Relaxed point defects in PAs2B3 (Cc)

Each is one defect in a periodic cell, named by the atoms that it adds and removes. Nearby atoms may have rearranged, and its site needn't be the most stable one. Unless it was free, the lattice is the bulk crystal's, which may come from another functional.

One P vacancy (As24B36P11, charge -1, atomic moments summing to 1 μB), relaxed in r2SCAN:
71
Lattice="0 -9.9702 0 -6.7167 -4.9851 -5.4291 3.8312 0 -10.85" pbc="T T T"
B -2.822 -10.818 -14.222
B -2.918 -7.388 -14.222
B -2.918 -14.186 -14.062
P -0.967 -10.785 -13.576
As -3.823 -9.133 -13.582
As -0.968 -7.494 -13.569
P -3.843 -5.791 -13.553
As -0.974 -4.148 -13.554
B -1.004 -10.746 -11.581
B 1.811 -9.134 -11.565
B -3.886 -5.764 -11.576
B 1.882 -5.759 -11.583
B -3.888 -12.525 -11.495
B -3.775 -9.139 -11.519
B -1.011 -7.54 -11.505
B -0.881 -4.149 -11.489
B 1.881 -2.554 -11.5
As -1.932 -12.447 -10.852
As 0.956 -10.796 -10.857
P -1.923 -9.155 -10.863
As -4.8 -7.473 -10.854
As 0.948 -7.465 -10.857
As -1.926 -5.815 -10.853
As -4.795 -10.799 -10.848
P 0.97 -4.168 -10.85
As 3.827 -2.397 -10.848
B -4.826 -14.189 -8.885
B -1.953 -9.205 -8.873
B 0.936 -4.221 -8.866
B -1.954 -12.389 -8.795
B -4.74 -10.797 -8.794
B 1.024 -10.8 -8.79
B -4.834 -7.414 -8.807
B 0.923 -7.41 -8.796
B -1.857 -5.818 -8.792
P -5.753 -5.795 -8.152
P -2.884 -10.784 -8.144
As 0.003 -9.132 -8.139
As -2.885 -7.495 -8.139
As 2.869 -7.502 -8.123
P 0.003 -5.802 -8.147
As -2.874 -4.145 -8.141
As 0.002 -2.508 -8.14
B -2.9 -10.731 -6.155
B -5.711 -5.778 -6.224
B -0.03 -5.75 -6.157
B -5.72 -12.501 -6.141
B -5.709 -9.128 -6.077
B 0.067 -9.138 -6.075
B -2.906 -7.551 -6.08
B -2.809 -4.147 -6.078
B -0.034 -2.567 -6.081
As -3.845 -12.45 -5.429
As -0.95 -10.803 -5.424
P -3.85 -9.151 -5.441
P 1.919 -9.154 -5.433
As -0.956 -7.461 -5.422
As -3.84 -5.808 -5.434
P -0.961 -4.169 -5.433
B -3.874 -9.205 -3.464
B -3.878 -12.395 -3.367
B -0.896 -10.8 -3.36
B -0.997 -7.407 -3.364
B -3.783 -5.814 -3.369
B -0.995 -4.218 -3.444
As -1.925 -9.131 -2.709
As 0.955 -7.508 -2.712
P -1.925 -5.8 -2.723
As 0.956 -4.146 -2.705
As -1.923 -2.507 -2.711
As 0.003 -5.88 -0.007

One As vacancy (As23B36P12, charge -1, atomic moments summing to 1 μB), relaxed in r2SCAN:
71
Lattice="0 -9.9702 0 -6.7167 -4.9851 -5.4291 3.8312 0 -10.85" pbc="T T T"
P -2.884 -14.142 -16.276
As -2.888 -10.826 -16.266
B -2.836 -14.291 -14.353
B -2.755 -10.72 -14.265
B -2.925 -7.39 -14.218
P -0.974 -10.788 -13.573
As -0.971 -7.492 -13.569
As -0.976 -4.136 -13.569
B -1 -10.741 -11.585
B 1.882 -5.754 -11.576
B -3.87 -5.739 -11.589
B -3.778 -9.147 -11.509
B 1.979 -9.133 -11.494
B -0.992 -7.552 -11.513
B -0.907 -4.148 -11.509
B 1.876 -2.566 -11.503
B -3.885 -12.536 -11.372
P -4.794 -14.125 -10.866
As -1.946 -12.447 -10.867
As -4.795 -10.823 -10.865
As 0.957 -10.806 -10.851
P -1.921 -9.155 -10.861
As -4.79 -7.46 -10.868
As -1.916 -5.822 -10.857
P 0.949 -4.17 -10.86
As 0.96 -7.457 -10.825
As 3.827 -2.475 -10.845
B -4.839 -14.196 -8.876
B -1.949 -9.21 -8.868
B 0.921 -4.224 -8.872
B -1.946 -12.387 -8.796
B -4.741 -10.8 -8.792
B 1.019 -10.791 -8.786
B -4.828 -7.409 -8.807
B 0.785 -7.395 -8.828
B -1.867 -5.807 -8.79
P -2.883 -10.785 -8.153
As -5.755 -12.483 -8.143
As -5.751 -9.128 -8.14
As 0.017 -9.11 -8.139
As -2.878 -7.496 -8.144
P -0.005 -5.805 -8.149
As 2.874 -4.201 -8.141
As -2.884 -4.138 -8.146
As 0.004 -2.507 -8.139
P 2.867 -0.767 -8.139
B -2.91 -10.738 -6.162
B -5.786 -5.759 -6.176
B -0.032 -5.751 -6.162
B -5.792 -12.541 -6.085
B -5.697 -9.137 -6.079
B 0.067 -9.133 -6.077
B -2.912 -7.551 -6.083
B -2.816 -4.149 -6.082
B -0.03 -2.566 -6.079
As -3.841 -12.444 -5.427
As -0.951 -10.805 -5.43
P -3.84 -9.155 -5.432
As -0.959 -7.457 -5.426
As -3.834 -5.823 -5.429
P -0.958 -4.171 -5.436
B -3.873 -12.388 -3.369
B -0.896 -10.807 -3.365
B -3.857 -9.202 -3.443
B -0.987 -7.405 -3.366
B -3.765 -5.817 -3.365
B -0.988 -4.219 -3.444
As -1.905 -9.127 -2.708
P -1.912 -5.802 -2.715
As -1.924 -2.511 -2.712
P 0.961 -0.826 -2.727

One interstitial P atom (As24B36P13, charge -3), loosely relaxed in r2SCAN:
73
Lattice="0 -9.9702 0 -6.7167 -4.9851 -5.4291 3.8312 0 -10.85" pbc="T T T"
P -2.866 -14.131 -16.192
B -2.872 -14.196 -14.227
B -2.844 -10.825 -14.228
B -2.904 -7.413 -14.227
P -1.002 -10.796 -13.613
As -3.82 -9.152 -13.569
As -0.916 -7.548 -13.614
P -3.824 -5.81 -13.562
As -3.849 -12.489 -13.538
As -0.936 -4.166 -13.531
B -0.965 -10.721 -11.602
B -3.856 -5.766 -11.588
B 1.857 -5.753 -11.598
B -3.834 -12.523 -11.49
B -3.712 -9.191 -11.503
B -0.969 -7.582 -11.529
B -0.878 -4.157 -11.48
B 1.832 -2.535 -11.503
B 2.02 -9.088 -11.259
P -4.756 -14.13 -10.869
P -1.888 -9.18 -10.863
As -4.731 -7.527 -10.876
As -1.888 -5.843 -10.867
As 3.789 -5.821 -10.871
As 3.75 -2.42 -10.86
As -1.89 -12.422 -10.843
As -4.797 -10.82 -10.842
As 0.953 -10.787 -10.833
As 0.938 -7.434 -10.791
P 0.964 -4.177 -10.85
B -4.846 -14.17 -8.878
B -1.932 -9.191 -8.865
B 0.942 -4.251 -8.885
B -1.945 -12.365 -8.771
B -4.701 -10.763 -8.78
B 1.028 -10.819 -8.775
B -4.853 -7.391 -8.828
B 0.912 -7.386 -8.754
B -1.855 -5.818 -8.8
As -2.902 -7.485 -8.163
As -2.889 -4.138 -8.159
As 0.023 -2.551 -8.168
As -5.731 -12.441 -8.128
P -2.866 -10.741 -8.101
As 0.018 -9.132 -8.143
P -0.013 -5.806 -8.105
B -5.931 -9.075 -6.203
B 0.097 -2.747 -6.175
B -5.823 -12.54 -6.076
B -3.171 -10.659 -6.133
B 0.155 -9.161 -6.111
B -3.013 -7.54 -6.118
B -0.08 -5.809 -6.121
B -5.813 -5.713 -6.145
B -2.832 -4.135 -6.109
P -4.175 -9.062 -5.615
P -0.977 -4.21 -5.462
As -3.886 -12.439 -5.442
As -0.393 -10.966 -5.44
As -1.052 -7.59 -5.379
As -3.853 -5.799 -5.441
P -2.356 -9.968 -4.501
B -4.015 -9.292 -3.672
B -1.041 -4.198 -3.494
B -3.888 -12.402 -3.377
B -3.763 -5.832 -3.372
B -0.975 -10.761 -3.344
B -0.954 -7.357 -3.304
As 0.896 -4.123 -2.799
P -1.916 -5.779 -2.736
As -1.949 -2.507 -2.717
P 0.918 -0.782 -2.721
As -1.663 -8.978 -2.356

One interstitial As atom (As25B36P12, charge -3), loosely relaxed in r2SCAN:
73
Lattice="0 -9.9702 0 -6.7167 -4.9851 -5.4291 3.8312 0 -10.85" pbc="T T T"
P -2.868 -14.132 -16.188
B -2.871 -14.198 -14.227
B -2.867 -10.836 -14.226
B -2.916 -7.406 -14.222
P -1.032 -10.79 -13.614
As -3.826 -9.152 -13.567
As -0.937 -7.529 -13.609
P -3.833 -5.806 -13.564
As -0.933 -4.158 -13.534
B -0.975 -10.722 -11.603
B -3.86 -5.768 -11.59
B 1.853 -5.757 -11.594
B -3.841 -12.527 -11.494
B -3.711 -9.197 -11.508
B -0.98 -7.583 -11.53
B -0.878 -4.153 -11.484
B 1.829 -2.538 -11.503
B 2.013 -9.093 -11.252
P -4.758 -14.133 -10.867
P -1.892 -9.183 -10.863
As -4.726 -7.532 -10.874
As -1.893 -5.841 -10.872
As 3.783 -5.828 -10.873
As 3.746 -2.417 -10.857
As -1.896 -12.422 -10.846
As 0.943 -10.791 -10.841
As 0.93 -7.442 -10.797
P 0.96 -4.175 -10.848
B -4.832 -14.172 -8.877
B -1.928 -9.196 -8.865
B 0.936 -4.246 -8.883
B -1.948 -12.363 -8.775
B -4.696 -10.758 -8.799
B 1.022 -10.818 -8.779
B -4.826 -7.403 -8.823
B 0.903 -7.397 -8.755
B -1.853 -5.821 -8.805
As -2.887 -7.494 -8.16
As -2.881 -4.138 -8.161
As 0.018 -2.547 -8.165
As -5.71 -12.433 -8.134
P -2.877 -10.74 -8.119
As 0.011 -9.14 -8.139
As 2.857 -7.512 -8.112
P -5.743 -5.785 -8.127
P -0.013 -5.806 -8.111
B -3.23 -10.659 -6.193
B -5.957 -9.076 -6.219
B 0.099 -2.75 -6.168
B -5.822 -12.543 -6.078
B 0.149 -9.158 -6.101
B -3.018 -7.54 -6.114
B -0.075 -5.8 -6.134
B -5.8 -5.717 -6.129
B -2.831 -4.128 -6.111
P -4.209 -9.067 -5.631
As -3.884 -12.426 -5.452
P -0.978 -4.21 -5.466
As -0.362 -10.974 -5.411
As -1.045 -7.573 -5.379
As -3.846 -5.794 -5.433
As 1.916 -5.838 -5.428
As -2.364 -9.907 -4.426
B -4.168 -9.254 -3.678
B -1.041 -4.208 -3.497
B -3.881 -12.38 -3.384
B -3.759 -5.827 -3.369
B -0.859 -10.841 -3.326
B -0.93 -7.336 -3.303
As 0.896 -4.127 -2.809
P -1.914 -5.781 -2.729
As -1.938 -2.518 -2.718
As -1.505 -8.985 -2.327

B in place of one As atom (As23B37P12, charge -1, atomic moments summing to 0.7 μB), loosely relaxed in r2SCAN:
72
Lattice="0 -9.9702 0 -6.7167 -4.9851 -5.4291 3.8312 0 -10.85" pbc="T T T"
As -2.886 -7.453 -16.274
As -2.896 -10.824 -16.227
B -3.049 -14.026 -14.236
B -2.924 -7.401 -14.214
B -2.935 -10.999 -14.138
P -1.017 -10.797 -13.569
As -3.827 -9.163 -13.567
As -0.967 -7.488 -13.553
As -1.023 -4.109 -13.563
B -3.815 -12.457 -13.537
B -3.878 -12.536 -11.746
B -1 -10.742 -11.588
B -3.876 -5.75 -11.587
B 1.884 -5.757 -11.582
B -3.78 -9.138 -11.508
B 1.97 -9.134 -11.507
B -0.98 -7.55 -11.489
B -0.905 -4.141 -11.509
B 1.875 -2.566 -11.504
P -4.777 -14.105 -10.903
As -1.962 -12.437 -10.891
As -4.768 -10.832 -10.888
P -1.915 -9.15 -10.854
As -4.8 -7.455 -10.854
As -1.908 -5.82 -10.852
P 0.955 -4.17 -10.857
As 0.957 -10.805 -10.849
P 3.812 -9.127 -10.816
As 0.986 -7.456 -10.803
B -4.82 -14.183 -8.9
B -1.931 -9.202 -8.869
B 0.935 -4.227 -8.867
B -1.96 -12.394 -8.819
B -4.728 -10.811 -8.813
B 1.014 -10.812 -8.785
B -4.835 -7.405 -8.792
B -1.818 -5.839 -8.79
B 1.15 -7.436 -8.728
As -5.756 -12.479 -8.141
P -2.869 -10.783 -8.149
As -5.752 -9.139 -8.138
As 0.052 -9.104 -8.141
As -2.87 -7.496 -8.138
P 0.071 -5.831 -8.14
As -2.856 -4.152 -8.146
As -0.004 -2.515 -8.149
P 2.87 -0.767 -8.14
B -2.912 -10.739 -6.161
B -0.017 -5.751 -6.162
B -5.806 -12.533 -6.083
B -5.709 -9.153 -6.067
B 0.069 -9.142 -6.084
B -2.917 -7.551 -6.078
B -5.801 -5.734 -6.15
B -2.815 -4.151 -6.082
B -0.038 -2.569 -6.087
As -3.847 -12.441 -5.424
As -0.953 -10.805 -5.43
P -3.846 -9.154 -5.43
As -0.957 -7.456 -5.43
As -3.841 -5.815 -5.424
P -0.955 -4.17 -5.435
B -3.887 -12.386 -3.364
B -0.902 -10.804 -3.368
B -3.896 -9.217 -3.444
B -1.006 -7.404 -3.373
B -3.803 -5.802 -3.363
B -0.994 -4.219 -3.447
As -1.927 -9.131 -2.714
P -1.932 -5.788 -2.715
As -1.926 -2.509 -2.712
P 0.961 -0.801 -2.721

B in place of one P atom (As48B73P23, charge -2), relaxed in r2SCAN:
144
Lattice="10.5479 4.9851 -5.4209 4.8011 4.9851 10.854 7.6705 -9.9702 -5.4223" pbc="T T T"
B 18.183 -4.224 -9.029
B 15.413 -5.821 -8.789
B 15.316 -2.415 -8.791
As 17.274 -2.543 -8.158
As 14.394 -4.148 -8.136
P 14.386 -0.817 -8.14
B 14.352 -0.761 -6.154
B 11.464 -5.768 -6.148
B 14.446 -4.154 -6.073
B 11.467 -2.569 -6.072
B 17.226 -2.567 -6.091
B 11.561 0.85 -6.065
As 10.5 -7.477 -5.427
As 13.422 -5.824 -5.418
P 10.543 -4.178 -5.427
P 16.303 -4.169 -5.432
As 13.423 -2.474 -5.419
As 19.175 -2.477 -5.421
As 10.552 -0.83 -5.419
As 16.31 -0.84 -5.419
P 13.42 0.821 -5.427
As 10.554 2.559 -5.429
B 10.511 -7.414 -3.369
B 7.729 -5.828 -3.365
B 13.488 -5.823 -3.356
B 10.515 -4.226 -3.441
B 16.273 -4.221 -3.443
B 7.635 -2.422 -3.362
B 13.392 -2.42 -3.361
B 19.15 -2.418 -3.362
B 10.61 -0.834 -3.358
B 16.371 -0.833 -3.356
B 7.64 0.765 -3.442
B 13.393 0.768 -3.441
B 10.508 2.573 -3.372
B 13.488 4.161 -3.364
P 9.585 -5.807 -2.718
As 6.719 -4.157 -2.709
As 12.47 -4.149 -2.702
As 9.588 -2.511 -2.704
As 15.345 -2.51 -2.7
P 6.713 -0.813 -2.716
P 12.467 -0.812 -2.712
P 18.227 -0.811 -2.707
As 9.597 0.844 -2.709
As 15.349 0.837 -2.702
As 6.714 2.481 -2.709
As 12.461 2.483 -2.712
P 9.605 4.201 -2.746
B 9.56 4.223 -0.751
B 9.561 -5.751 -0.732
B 6.681 -0.765 -0.728
B 12.438 -0.768 -0.726
B 18.21 -0.765 -0.72
B 6.677 2.416 -0.651
B 12.432 2.419 -0.653
B 15.317 4.22 -0.727
B 12.534 5.82 -0.664
B 12.532 -4.153 -0.641
B 6.778 -4.15 -0.646
B 3.792 -2.552 -0.645
B 9.558 -2.569 -0.647
B 15.313 -2.569 -0.643
B 3.892 0.832 -0.638
B 9.653 0.833 -0.646
B 15.412 0.83 -0.639
B 18.207 2.416 -0.637
As 11.512 -5.822 0.016
P 8.633 -4.173 0.004
P 14.386 -4.171 0.009
As 5.746 -2.474 0.005
As 11.508 -2.475 0.019
As 17.269 -2.47 0.012
As 2.836 -0.823 -0.003
As 8.635 -0.838 0.009
As 14.391 -0.84 0.019
As 20.181 -0.805 0.005
P 5.747 0.815 -0.004
P 11.508 0.814 -0.001
P 17.271 0.813 0.003
As 8.631 2.516 0.001
As 14.384 2.51 0.009
As 17.273 4.144 0.011
As 11.512 4.154 -0.001
P 14.383 5.8 -0.003
B 8.62 -4.221 1.99
B 14.347 -4.22 1.992
B 5.724 0.764 1.982
B 11.478 0.76 1.986
B 17.236 0.76 1.99
B 14.356 5.754 1.985
B 11.579 -5.809 2.075
B 5.724 -2.417 2.063
B 11.481 -2.429 2.072
B 17.231 -2.423 2.07
B 14.443 -0.852 2.081
B 8.7 -0.837 2.071
B 8.598 2.565 2.06
B 14.351 2.562 2.068
B 11.574 4.151 2.063
B 17.329 4.155 2.073
As 7.677 -2.516 2.725
P 4.79 -0.813 2.707
P 10.554 -0.821 2.719
P 16.301 -0.818 2.719
As 1.885 0.836 2.687
As 7.677 0.835 2.721
As 13.432 0.829 2.728
As 4.787 2.473 2.717
As 10.55 2.474 2.719
As 16.305 2.474 2.723
P 7.673 4.172 2.711
P 13.428 4.173 2.712
As 10.558 5.824 2.719
As 16.31 5.829 2.726
As 13.43 7.467 2.727
As 10.57 -4.148 2.767
As 13.419 -2.527 2.769
B 10.527 -0.774 4.708
B 7.644 4.221 4.698
B 13.397 4.219 4.7
B 10.778 -4.155 4.84
B 13.316 -2.713 4.834
B 7.74 0.835 4.783
B 13.485 0.815 4.791
B 4.765 2.42 4.774
B 10.518 2.416 4.778
B 10.619 5.819 4.782
B 13.399 7.41 4.787
B 12.471 -4.174 5.425
As 9.627 -2.507 5.428
As 12.487 -0.887 5.427
P 9.597 0.808 5.424
As 6.714 2.513 5.44
As 12.471 2.504 5.434
As 9.6 4.149 5.434
P 12.476 5.806 5.425
B 9.564 0.767 7.411
B 6.676 2.583 7.499
B 9.657 4.153 7.497
As 8.631 2.477 8.15
P 5.751 4.187 8.177
As 8.633 5.822 8.152
B 5.649 4.356 10.173

B in place of one As atom (As47B73P24, charge -2), relaxed in r2SCAN:
144
Lattice="10.5479 4.9851 -5.4209 4.8011 4.9851 10.854 7.6705 -9.9702 -5.4223" pbc="T T T"
B 15.408 -5.813 -8.773
B 18.074 -4.028 -8.784
B 15.54 -2.42 -8.703
As 14.438 -4.111 -8.137
B 17.256 -2.514 -8.125
P 14.438 -0.849 -8.137
B 17.227 -2.568 -6.315
B 11.476 -5.755 -6.151
B 14.366 -0.761 -6.156
B 14.456 -4.156 -6.079
B 11.473 -2.572 -6.07
B 11.573 0.84 -6.068
P 16.321 -4.134 -5.474
As 19.136 -2.479 -5.463
As 16.33 -0.874 -5.461
As 10.537 -7.459 -5.411
As 13.433 -5.816 -5.421
P 10.541 -4.177 -5.421
As 13.431 -2.474 -5.425
As 10.554 -0.836 -5.419
P 13.429 0.812 -5.427
As 10.545 2.521 -5.417
B 16.277 -4.211 -3.472
B 10.509 -7.409 -3.352
B 13.489 -5.821 -3.359
B 10.492 -4.245 -3.435
B 7.627 -2.448 -3.355
B 13.388 -2.423 -3.366
B 19.143 -2.42 -3.39
B 10.609 -0.833 -3.356
B 16.372 -0.84 -3.385
B 7.64 0.76 -3.443
B 13.395 0.77 -3.441
B 10.506 2.6 -3.358
B 7.624 -6.027 -3.276
B 13.474 4.173 -3.347
P 9.534 -5.83 -2.716
As 6.728 -4.215 -2.71
As 12.459 -4.154 -2.708
As 9.582 -2.517 -2.706
As 15.345 -2.51 -2.714
P 6.714 -0.825 -2.716
P 12.467 -0.813 -2.715
P 18.221 -0.818 -2.721
As 15.354 0.832 -2.712
As 9.595 0.85 -2.706
As 6.716 2.478 -2.708
As 12.462 2.484 -2.705
P 9.594 4.235 -2.72
B 9.557 -5.763 -0.734
B 6.77 -4.158 -0.652
B 15.313 -2.567 -0.653
B 6.681 -0.768 -0.729
B 12.439 -0.765 -0.729
B 18.197 -0.765 -0.731
B 6.679 2.418 -0.651
B 9.554 4.227 -0.738
B 15.322 4.221 -0.723
B 12.536 5.83 -0.651
B 12.532 -4.155 -0.646
B 3.801 -2.562 -0.648
B 9.554 -2.572 -0.648
B 3.897 0.837 -0.644
B 9.653 0.834 -0.644
B 15.418 0.833 -0.646
B 21.17 0.845 -0.636
B 12.433 2.423 -0.648
B 18.217 2.418 -0.628
As 11.507 -5.823 0.007
P 8.627 -4.18 -0.006
P 14.387 -4.17 -0.001
As 5.756 -2.48 0.006
As 11.507 -2.475 0.009
As 17.265 -2.473 0.008
As 2.876 -0.831 0.012
As 8.636 -0.839 0.009
As 14.396 -0.835 0.011
As 20.149 -0.828 0.016
P 5.754 0.815 -0.003
P 11.51 0.816 0
P 17.274 0.817 0.006
As 8.633 2.517 0.003
As 14.387 2.51 0.009
As 17.279 4.144 0.018
As 11.512 4.159 0
P 14.386 5.8 -0.002
B 8.605 -4.221 1.98
B 14.358 -4.219 1.987
B 5.725 0.766 1.984
B 11.482 0.761 1.986
B 17.262 0.767 1.993
B 14.366 5.749 1.984
B 11.576 -5.818 2.068
B 5.723 -2.415 2.065
B 11.478 -2.42 2.066
B 17.235 -2.42 2.068
B 8.7 -0.836 2.071
B 14.458 -0.835 2.073
B 8.599 2.567 2.059
B 14.359 2.56 2.07
B 17.365 4.14 2.08
B 11.576 4.152 2.063
As 10.556 -4.149 2.728
As 7.679 -2.513 2.732
As 13.43 -2.51 2.73
P 4.789 -0.809 2.711
P 10.554 -0.816 2.72
P 16.318 -0.809 2.716
As 7.68 0.837 2.72
As 13.433 0.83 2.736
As 1.868 0.858 2.714
As 4.79 2.475 2.716
As 10.552 2.476 2.719
As 16.316 2.472 2.725
P 7.677 4.18 2.697
P 13.432 4.171 2.712
As 10.555 5.827 2.708
As 16.326 5.815 2.724
As 13.423 7.46 2.712
B 10.531 -0.777 4.703
B 7.647 4.222 4.689
B 13.399 4.216 4.7
B 13.385 -2.565 4.783
B 7.745 0.832 4.784
B 13.482 0.81 4.802
B 4.766 2.419 4.774
B 10.518 2.414 4.778
B 10.618 5.819 4.773
B 13.394 7.409 4.773
P 9.6 0.806 5.431
As 6.717 2.513 5.434
As 12.469 2.501 5.441
As 9.6 4.149 5.431
P 12.472 5.801 5.423
P 12.456 -4.143 5.478
As 9.624 -2.473 5.492
As 12.461 -0.863 5.493
B 9.574 0.758 7.421
B 6.688 2.571 7.496
B 9.66 4.149 7.495
As 8.642 2.469 8.148
P 5.757 4.177 8.147
As 8.642 5.822 8.147
B 5.717 4.245 10.141
